Relaxed crystal structures

OsSeS (P213), relaxed in r2SCAN:
{"group": "P2_13", "cell": {"a": 5.809}, "sites": [["Os", "4a", 0.0086, 0.0086, 0.0086], ["Se", "4a", 0.3797, 0.3797, 0.3797], ["S", "4a", 0.6174, 0.6174, 0.6174]]}

TcAsS (P-1), relaxed in r2SCAN:
{"group": "P-1", "cell": {"a": 6.741, "b": 6.764, "c": 6.021, "alpha": 83.62, "beta": 108, "gamma": 120.82}, "sites": [["Tc", "2i", 0.2023, 0.2237, -0.011], ["Tc", "2i", 0.249, 0.8066, 0.0191], ["As", "2i", 0.1836, -0.0323, 0.3117], ["As", "2i", 0.6621, 0.91, 0.2734], ["S", "2i", 0.6416, 0.405, 0.1834], ["S", "2i", 0.1481, 0.4402, 0.2267]]}

OsTeS (Pmn21), relaxed in r2SCAN:
{"group": "Pmn2_1", "cell": {"a": 3.872, "b": 4.938, "c": 6.068}, "sites": [["Os", "2a", 0, 0.7267, 0], ["Te", "2a", 0, 0.965, 0.3766], ["S", "2a", 0, 0.539, 0.6319]]}
